Relaxed point defects in MgBeSn2P4 (I-4)

Each is one defect in a periodic cell, named by the atoms that it adds and removes. Nearby atoms may have rearranged, and its site needn't be the most stable one. Unless it was free, the lattice is the bulk crystal's, which may come from another functional.

Cu in place of one Be atom (Be5CuMg6P24Sn12, charge +2, atomic moments summing to 1.8 μB), relaxed in r2SCAN:
48
Lattice="2.8059 -8.4177 -5.6696 2.8059 8.4177 -5.6696 8.4177 -2.8059 5.6696" pbc="T T T"
Be 5.619 -2.823 -8.51
Sn 8.436 -0.03 -8.485
Cu 5.602 2.8 -8.486
P 4.344 -4.067 -7.204
P 6.868 -1.546 -7.207
P 4.29 1.472 -7.182
Sn 5.649 -5.591 -5.709
Mg 2.827 -2.812 -5.677
Mg 8.416 -2.815 -5.686
Sn 11.198 -0.014 -5.693
Sn 5.611 -0.039 -5.643
Mg 8.423 2.771 -5.646
Sn 5.603 5.634 -5.631
P 4.129 -6.897 -4.164
P 12.776 -4.353 -4.142
P 7.156 -4.343 -4.127
P 4.054 -1.287 -4.115
P 9.686 -1.277 -4.134
P 7.146 1.25 -4.146
P 4.088 4.333 -4.14
Be 8.417 -5.62 -2.853
Sn 11.181 -2.875 -2.862
Be 8.413 -0.014 -2.856
Sn 5.65 -2.776 -2.842
Be 2.809 0.013 -2.832
Sn 5.634 2.803 -2.838
Sn 11.183 2.849 -2.804
Be 8.413 5.62 -2.817
P 7.143 -6.868 -1.552
P 9.693 -9.945 -1.549
P 9.655 -4.38 -1.504
P 4.109 -4.298 -1.507
P 1.552 -1.256 -1.526
P 7.169 -1.244 -1.513
P 4.093 1.266 -1.541
P 9.678 1.258 -1.543
P 7.154 4.35 -1.534
Sn 8.413 -2.798 0.01
Mg 5.622 0.02 -0.005
Mg 11.199 0.034 0.021
Sn 8.419 2.81 -0.009
Mg 11.193 5.611 -0.011
P 9.887 -7.115 1.526
P 6.85 -4.057 1.519
P 4.375 -1.525 1.521
P 9.971 -1.548 1.526
P 6.894 1.546 1.522
Sn 8.429 0.012 2.817

Cu in place of one Be atom (Be15CuMg16P64Sn32, charge -1), relaxed in r2SCAN:
128
Lattice="11.2236 11.2236 0 -11.2236 11.2236 0 0 11.2236 11.3392" pbc="T T T"
Mg -0.001 0 0
Sn -2.825 2.827 0.001
Mg 0.003 5.615 0.002
Sn -8.416 8.419 0.004
Sn -2.811 8.405 0.004
Sn 2.803 8.406 0.009
Mg 5.621 11.234 0.004
Sn -8.408 13.988 0.006
Sn -2.806 14.022 -0.001
Sn 2.807 14.022 -0.001
Mg -5.617 16.824 0.003
Sn -2.806 19.635 0.009
P -1.299 4.114 1.48
P 1.261 7.147 1.54
P -4.374 7.165 1.53
P -6.863 9.675 1.516
P -1.266 9.691 1.514
P 4.348 9.692 1.514
P -9.944 12.724 1.502
P -4.359 12.764 1.533
P 1.26 12.76 1.535
P 6.873 12.758 1.538
P -6.89 15.302 1.523
P -1.27 15.303 1.518
P 4.346 15.301 1.515
P -4.362 18.367 1.529
P 1.254 18.373 1.527
P -1.276 20.914 1.522
Sn -2.814 5.617 2.797
Be -5.617 8.428 2.838
Be -0.007 8.424 2.835
Be 5.606 8.426 2.832
Sn -8.418 11.22 2.796
Sn -2.813 11.222 2.828
Sn 2.806 11.222 2.84
Be -5.624 14.043 2.836
Be -0.004 14.039 2.835
Be 5.611 14.037 2.835
Cu 11.212 14.034 2.836
Sn -2.816 16.837 2.839
Sn 2.802 16.84 2.828
Be -0.003 19.656 2.833
Sn -8.422 16.837 2.87
Sn -2.817 22.442 2.869
P -1.271 7.144 4.136
P -4.335 9.676 4.15
P 1.273 9.677 4.148
P -6.883 12.755 4.137
P -1.268 12.758 4.141
P 4.345 12.763 4.148
P 1.275 15.293 4.146
P 6.888 15.297 4.138
P -6.868 18.389 4.145
P -1.267 18.374 4.143
P 4.34 18.376 4.146
P -4.353 20.882 4.148
P 1.276 20.909 4.14
P -9.915 15.314 4.179
P -4.339 15.289 4.152
P -1.308 23.955 4.178
Mg -2.794 8.414 5.665
Sn 0.001 11.215 5.675
Mg -8.412 14.033 5.671
Mg -2.802 14.03 5.671
Mg 2.809 14.033 5.674
Mg 8.422 14.038 5.666
Sn -11.192 16.841 5.666
Sn -5.619 16.833 5.67
Sn -0.001 16.828 5.674
Sn 5.615 16.825 5.663
Mg -8.409 19.644 5.673
Mg -2.806 19.645 5.671
Mg 2.797 19.65 5.664
Sn -5.603 22.436 5.67
Sn -0.031 22.425 5.669
Sn 5.607 22.442 5.664
P -1.554 9.958 7.205
P -4.079 12.495 7.183
P 1.537 12.497 7.19
P -7.165 15.569 7.206
P -1.551 15.567 7.204
P 4.069 15.568 7.201
P -9.685 18.13 7.206
P -4.076 18.108 7.185
P 1.541 18.104 7.189
P 7.151 18.107 7.184
P -7.158 21.183 7.201
P -1.549 21.157 7.221
P 4.059 21.178 7.2
P -4.063 23.721 7.18
P 1.528 23.709 7.176
P -1.536 26.803 7.191
Sn -0.001 8.426 8.509
Be -2.813 11.241 8.507
Be 2.806 11.234 8.505
Sn -0.007 14.03 8.517
Sn 5.615 14.022 8.496
Be -2.817 16.846 8.503
Be 2.801 16.836 8.508
Be 8.42 16.844 8.5
Be -8.422 16.854 8.507
Sn -5.616 19.646 8.505
Sn -0.009 19.632 8.509
Sn 5.606 19.64 8.502
Be -2.81 22.453 8.503
Be 2.793 22.456 8.501
Sn -0.004 25.254 8.491
Sn 5.598 25.255 8.498
P -1.545 12.494 9.827
P -4.099 15.569 9.791
P 1.546 15.556 9.823
P -7.145 18.103 9.819
P -1.534 18.09 9.818
P 4.079 18.094 9.818
P -9.688 21.185 9.814
P -4.071 21.18 9.814
P 1.538 21.172 9.814
P 7.148 21.178 9.812
P -7.124 23.708 9.799
P -1.531 23.709 9.814
P 4.077 23.703 9.815
P -4.072 26.792 9.808
P 1.538 26.791 9.809
P -1.534 29.324 9.817
Mg -5.609 16.844 11.337
Mg -5.612 22.446 11.338
Mg 0.005 22.45 11.336
Mg 0.001 28.06 11.335

Cu in place of one Be atom (Be15CuMg16P64Sn32, charge +1), relaxed in r2SCAN:
128
Lattice="11.2236 11.2236 0 -11.2236 11.2236 0 0 11.2236 11.3392" pbc="T T T"
Mg 5.613 5.614 0
Sn -2.815 8.407 0.014
Sn 2.813 8.429 0.001
Mg -5.607 11.222 0.005
Mg 0.001 11.23 0.007
Mg 5.621 11.238 0.009
Sn -2.816 14.022 0.004
Sn 2.796 14.022 0.01
Sn 8.419 14.022 0.034
Mg -0.005 16.834 0.008
Mg 5.61 16.829 0.012
Sn -2.812 19.635 0.008
Sn 2.803 19.62 0.003
Mg 0.006 22.432 0.009
P -1.28 4.169 1.515
P -4.374 7.16 1.538
P 1.268 7.177 1.533
P -6.858 9.661 1.511
P -1.274 9.696 1.522
P 4.353 9.7 1.524
P -9.911 12.733 1.511
P -4.36 12.764 1.538
P 1.259 12.758 1.544
P -6.884 15.311 1.521
P -1.273 15.296 1.524
P 4.344 15.293 1.528
P -4.354 18.373 1.539
P 1.261 18.363 1.539
P -1.27 20.911 1.535
P 6.884 12.755 1.563
Sn 2.821 5.646 2.835
Be -0.005 8.434 2.84
Be 5.603 8.419 2.835
Sn -2.815 11.227 2.84
Sn 2.809 11.224 2.845
Be -5.629 14.038 2.835
Be -0.006 14.034 2.842
Be 5.612 14.033 2.849
Sn -2.813 16.828 2.838
Sn 2.805 16.826 2.843
Be -0.007 19.629 2.839
Sn 2.816 22.398 2.814
Cu -0.004 25.23 2.833
Sn 8.393 16.861 2.851
Be 5.61 19.639 2.852
Sn -2.822 22.408 2.875
P -6.901 12.758 4.127
P -4.35 15.287 4.15
P -9.961 15.374 4.141
P 1.264 20.896 4.15
P -1.283 7.183 4.151
P -4.352 9.689 4.153
P 1.268 9.685 4.153
P -1.273 12.763 4.151
P 4.348 12.761 4.156
P 1.269 15.286 4.155
P 6.879 15.299 4.158
P -6.873 18.399 4.158
P -1.274 18.367 4.15
P 4.338 18.375 4.152
P -4.361 20.87 4.166
P -1.327 23.948 4.191
Mg 2.777 25.226 5.648
Sn -0.013 5.646 5.691
Mg 2.805 8.428 5.68
Sn -0.003 11.22 5.679
Mg -2.806 14.032 5.674
Mg 2.812 14.03 5.679
Sn -5.621 16.826 5.668
Sn -0.006 16.822 5.678
Sn 5.605 16.83 5.68
Mg -2.807 19.624 5.686
Mg 2.803 19.638 5.678
Mg 8.412 19.661 5.687
Sn -5.609 22.434 5.679
Sn -0.035 22.408 5.681
Sn 5.592 22.444 5.673
Mg -2.814 25.256 5.687
P -1.546 9.967 7.219
P -4.081 12.498 7.191
P 1.542 12.492 7.196
P -7.179 15.563 7.188
P -1.546 15.558 7.212
P 4.072 15.563 7.211
P -9.685 18.129 7.212
P -4.077 18.088 7.203
P 1.538 18.099 7.195
P 7.148 18.114 7.194
P -1.553 21.149 7.229
P -7.152 21.175 7.212
P 4.059 21.18 7.209
P -4.065 23.71 7.194
P 1.514 23.713 7.18
P -1.548 26.803 7.207
Sn 0.006 14.026 8.512
Be -2.811 16.819 8.517
Be 2.809 16.834 8.509
Be 8.412 16.845 8.512
Sn -5.612 19.632 8.513
Sn -0.001 19.622 8.518
Sn 5.609 19.641 8.51
Be -8.415 22.449 8.51
Be -2.807 22.444 8.515
Be 2.791 22.449 8.504
Be 8.411 22.456 8.518
Sn -5.6 25.244 8.502
Sn 5.595 25.238 8.506
Sn -0.012 25.252 8.506
Be 2.79 28.053 8.506
Sn -0.007 30.873 8.523
P -1.534 12.5 9.836
P -4.085 15.561 9.822
P 1.55 15.561 9.817
P -7.15 18.083 9.814
P -1.547 18.088 9.828
P 4.073 18.104 9.819
P -9.68 21.183 9.825
P -4.075 21.176 9.82
P 1.528 21.184 9.815
P 7.146 21.188 9.822
P -7.126 23.704 9.802
P -1.54 23.71 9.822
P 4.063 23.707 9.821
P -4.076 26.796 9.815
P 1.527 26.79 9.819
P -1.54 29.326 9.824
Mg 0.039 16.858 11.333
Sn -8.397 25.226 11.328

Cu in place of one Be atom (Be15CuMg16P64Sn32, atomic moments summing to 0.6 μB), relaxed in r2SCAN:
128
Lattice="11.2236 11.2236 0 -11.2236 11.2236 0 0 11.2236 11.3392" pbc="T T T"
Mg 5.613 5.612 -0.001
Sn -2.811 8.409 0.005
Mg -5.609 11.224 0.004
Mg 0.001 11.226 0.002
Mg 5.618 11.234 0.004
Sn 2.8 14.022 0.003
Sn 8.411 14.036 0.021
Mg -0.002 16.837 0.004
Mg 5.611 16.837 0.006
Sn -2.81 19.635 0.001
Mg -0.002 22.434 0
P -1.288 4.155 1.505
P -4.367 7.16 1.535
P 1.268 7.166 1.534
P -6.866 9.667 1.514
P -1.276 9.694 1.521
P 4.346 9.696 1.52
P -9.92 12.719 1.5
P -4.356 12.764 1.537
P 1.26 12.757 1.537
P -6.885 15.309 1.521
P -1.273 15.298 1.521
P 4.342 15.298 1.523
P -4.354 18.372 1.534
P 1.26 18.368 1.536
P -1.279 20.911 1.528
P 6.881 12.753 1.55
Sn 2.821 5.643 2.842
Be -0.005 8.433 2.836
Be 5.603 8.423 2.832
Sn -2.815 11.226 2.843
Sn 2.806 11.225 2.844
Be -5.626 14.043 2.835
Be -0.005 14.037 2.837
Be 5.612 14.037 2.839
Sn -2.811 16.833 2.839
Sn 2.802 16.833 2.843
Sn 8.397 16.856 2.842
Be -0.008 19.644 2.834
Be 5.608 19.647 2.841
Sn 2.811 22.416 2.818
Cu -0.007 25.234 2.838
Sn -2.827 22.414 2.873
P -1.279 7.173 4.147
P -6.894 12.759 4.131
P -1.272 12.765 4.149
P 4.349 12.761 4.149
P -9.947 15.363 4.146
P -1.275 18.374 4.147
P 4.34 18.377 4.147
P 1.266 20.897 4.145
P -4.35 9.683 4.152
P 1.271 9.679 4.151
P -4.347 15.29 4.15
P 1.27 15.285 4.152
P 6.878 15.297 4.151
P -6.868 18.393 4.154
P -4.366 20.873 4.16
P -1.328 23.94 4.189
Sn -0.004 5.641 5.683
Mg -2.81 8.431 5.679
Sn -0.003 11.218 5.672
Mg -2.809 14.034 5.674
Mg 2.811 14.029 5.674
Mg 8.41 14.036 5.68
Sn -5.619 16.829 5.672
Sn -0.006 16.827 5.67
Sn 5.605 16.83 5.672
Mg -8.415 19.649 5.677
Mg -2.809 19.635 5.681
Mg 2.799 19.641 5.672
Sn -5.611 22.438 5.675
Sn -0.032 22.411 5.674
Sn 5.596 22.445 5.669
Mg 2.785 25.233 5.653
P -1.547 9.962 7.211
P -4.083 12.497 7.191
P 1.533 12.497 7.193
P -7.18 15.565 7.189
P -1.545 15.561 7.208
P 4.069 15.564 7.206
P -9.69 18.13 7.208
P -4.079 18.098 7.199
P 1.532 18.102 7.193
P 7.147 18.109 7.188
P -7.155 21.177 7.208
P -1.549 21.151 7.226
P 4.06 21.176 7.204
P -4.067 23.713 7.19
P 1.515 23.711 7.178
P -1.544 26.8 7.202
Be 2.807 11.235 8.504
Sn -0.002 14.029 8.521
Be -2.814 16.832 8.51
Be 2.804 16.84 8.505
Be 8.413 16.846 8.506
Sn -5.614 19.64 8.514
Sn -0.005 19.626 8.524
Sn 5.609 19.638 8.508
Be -2.807 22.449 8.51
Be 2.793 22.456 8.498
Be 8.41 22.459 8.512
Sn -5.604 25.247 8.5
Sn 5.596 25.25 8.502
Sn -0.007 25.255 8.505
Be 2.793 28.067 8.505
Sn -0.007 30.876 8.526
P -1.544 12.495 9.833
P -4.089 15.564 9.814
P 1.549 15.561 9.817
P -7.15 18.09 9.814
P -1.544 18.084 9.826
P 4.075 18.099 9.817
P -9.68 21.186 9.818
P -4.074 21.18 9.819
P 1.535 21.183 9.813
P 7.144 21.182 9.816
P -7.127 23.706 9.803
P -1.536 23.708 9.818
P 4.069 23.706 9.815
P -4.076 26.794 9.812
P 1.532 26.791 9.817
P -1.538 29.321 9.82
Mg 0.029 16.854 11.332
Sn 2.809 19.644 11.336
Sn -8.401 25.228 11.33
Sn -2.813 25.247 11.338
Sn 2.801 30.851 11.338
